Relaxed surfaces of MgRuGa2 (P21/c)

Miller indices refer to the conventional cell with roughly a = 5.3 Å, b = 7.4 Å, c = 8.3 Å, beta = 126.0°. A slab's termination, or an adsorbate's site, needn't be the most stable one. Unless it was free, the lattice is the bulk crystal's, which may come from another functional.

A (011) slab with H added as an adsorbate (16 Ga, 1 H, 8 Mg and 8 Ru atoms), relaxed in r2SCAN with the first 20 atoms held:
33
Lattice="5.2704 0 0 0.3837 10.0179 0 0 0 23.258" pbc="T T F"
Ga 0.756 9.526 6.156
Ga 2.044 5.175 6.295
Ga 4.229 3.607 6.351
Mg 1.798 2.151 6.629
Mg 4.571 6.634 6.956
Ru 1.921 7.526 6.981
Ga 3.421 9.418 7.079
Ru 4.518 1.391 7.376
Ru 0.52 4.318 8.183
Ga 2.089 6.098 8.933
Mg 0.756 9.016 8.898
Mg 3.219 3.405 9.01
Ga 0.671 2.042 9.306
Ga 3.213 0.664 9.407
Ru 3.448 8.113 9.421
Ga 4.576 5.824 9.903
Ga 1.078 4.194 10.855
Ru 2.206 1.905 11.337
Ga 2.441 9.354 11.351
Ga 4.984 7.976 11.452
Mg 2.437 6.603 11.747
Mg 4.89 1.068 11.869
Ga 3.607 3.865 11.85
Ru 5.12 5.702 12.571
Ru 1.136 8.62 13.391
Ga 2.201 0.651 13.64
Mg 1.11 3.409 13.75
Ru 3.814 2.512 13.903
Mg 3.832 7.835 14.124
Ga 3.545 4.912 14.428
Ga 1.386 6.404 14.419
Ga 4.795 0.358 14.532
H 4.826 2.733 15.203

A (011) slab with H added as an adsorbate (16 Ga, 1 H, 8 Mg and 8 Ru atoms), relaxed in r2SCAN with the first 20 atoms held:
33
Lattice="5.2704 0 0 0.3837 10.0179 0 0 0 23.258" pbc="T T F"
Ga 0.756 9.526 6.156
Ga 2.044 5.175 6.295
Ga 4.229 3.607 6.351
Mg 1.798 2.151 6.629
Mg 4.571 6.634 6.956
Ru 1.921 7.526 6.981
Ga 3.421 9.418 7.079
Ru 4.518 1.391 7.376
Ru 0.52 4.318 8.183
Ga 2.089 6.098 8.933
Mg 0.756 9.016 8.898
Mg 3.219 3.405 9.01
Ga 0.671 2.042 9.306
Ga 3.213 0.664 9.407
Ru 3.448 8.113 9.421
Ga 4.576 5.824 9.903
Ga 1.078 4.194 10.855
Ru 2.206 1.905 11.337
Ga 2.441 9.354 11.351
Ga 4.984 7.976 11.452
Mg 2.424 6.62 11.73
Ga 3.561 3.916 11.839
Mg 4.907 1 11.85
Ru 5.12 5.713 12.567
Ru 1.168 8.573 13.49
Ga 2.205 0.613 13.619
Ru 3.727 2.473 13.786
Mg 1.06 3.325 13.781
Mg 3.854 7.832 14.098
Ga 1.427 6.229 14.377
Ga 3.618 4.799 14.501
Ga 4.861 0.466 14.584
H 1.717 8.215 15.02

A (10-2) slab (16 Ga, 8 Mg and 8 Ru atoms), relaxed in r2SCAN:
32
Lattice="7.4169 0 0 0 8.793 0 0 0 21.8064" pbc="T T F"
Mg 0.501 4.252 7.447
Mg 3.207 8.648 7.447
Ga 4.451 2.352 7.748
Ga 6.674 6.749 7.748
Ga 1.723 1.976 8.506
Ga 1.985 6.372 8.506
Ru 2.921 4.138 8.748
Ru 0.788 8.534 8.748
Ga 5.753 0.216 8.779
Ga 5.372 4.612 8.779
Ru 6.734 2.476 9.129
Ru 4.392 6.872 9.129
Ga 1.133 3.949 10.42
Ga 2.576 8.345 10.42
Mg 3.96 2.236 10.612
Mg 7.165 6.632 10.612
Mg 0.252 0.787 11.194
Mg 3.457 5.183 11.194
Ga 6.284 3.47 11.387
Ga 4.841 7.867 11.387
Ru 3.025 0.547 12.677
Ru 0.683 4.943 12.677
Ga 2.045 2.807 13.028
Ga 1.664 7.203 13.028
Ru 4.496 3.282 13.059
Ru 6.629 7.678 13.059
Ga 5.432 1.047 13.3
Ga 5.694 5.444 13.3
Ga 0.743 0.67 14.058
Ga 2.966 5.067 14.058
Mg 6.916 3.167 14.36
Mg 4.21 7.564 14.36

A (10-2) slab with H added as an adsorbate (16 Ga, 1 H, 8 Mg and 8 Ru atoms), relaxed in r2SCAN with the first 16 atoms held:
33
Lattice="7.4169 0 0 0 8.793 0 0 0 21.8064" pbc="T T F"
Mg 0.501 4.252 6.197
Mg 3.207 8.648 6.197
Ga 4.451 2.352 6.498
Ga 6.674 6.749 6.498
Ga 1.723 1.976 7.256
Ga 1.985 6.372 7.256
Ga 5.753 0.216 7.529
Ru 2.921 4.138 7.498
Ga 5.372 4.612 7.529
Ru 0.788 8.534 7.498
Ru 6.734 2.476 7.879
Ru 4.392 6.872 7.879
Ga 1.133 3.949 9.17
Ga 2.576 8.345 9.17
Mg 3.96 2.236 9.362
Mg 7.165 6.632 9.362
Mg 0.275 0.816 9.935
Mg 3.457 5.184 9.939
Ga 6.269 3.494 10.121
Ga 4.848 7.88 10.126
Ru 2.998 0.551 11.391
Ru 0.667 4.959 11.436
Ga 2.114 2.851 11.758
Ga 1.671 7.213 11.771
Ru 6.654 7.737 11.816
Ga 5.417 1.074 11.956
Ru 4.589 3.366 11.951
Ga 5.725 5.526 12.092
Ga 0.77 0.703 12.822
Ga 2.921 5.113 12.776
Mg 4.204 7.63 13.095
Mg 6.964 3.186 13.165
H 4.846 3.11 13.579

A (10-2) slab with H added as an adsorbate (16 Ga, 1 H, 8 Mg and 8 Ru atoms), relaxed in r2SCAN with the first 16 atoms held:
33
Lattice="7.4169 0 0 0 8.793 0 0 0 21.8064" pbc="T T F"
Mg 0.501 4.252 6.197
Mg 3.207 8.648 6.197
Ga 4.451 2.352 6.498
Ga 6.674 6.749 6.498
Ga 1.723 1.976 7.256
Ga 1.985 6.372 7.256
Ga 5.753 0.216 7.529
Ru 2.921 4.138 7.498
Ga 5.372 4.612 7.529
Ru 0.788 8.534 7.498
Ru 6.734 2.476 7.879
Ru 4.392 6.872 7.879
Ga 1.133 3.949 9.17
Ga 2.576 8.345 9.17
Mg 3.96 2.236 9.362
Mg 7.165 6.632 9.362
Mg 0.231 0.776 9.936
Mg 3.443 5.211 9.955
Ga 4.846 7.873 10.117
Ga 6.286 3.47 10.158
Ru 3.052 0.537 11.431
Ru 0.798 4.945 11.426
Ga 1.607 7.267 11.689
Ga 1.989 2.733 11.832
Ru 4.415 3.318 11.815
Ru 6.574 7.71 11.825
Ga 5.421 1.1 12.046
Ga 5.764 5.418 11.972
Ga 0.724 0.665 12.801
Ga 2.905 4.977 12.889
Mg 6.884 3.213 13.088
Mg 4.219 7.584 13.117
H 3.316 6.134 14.032
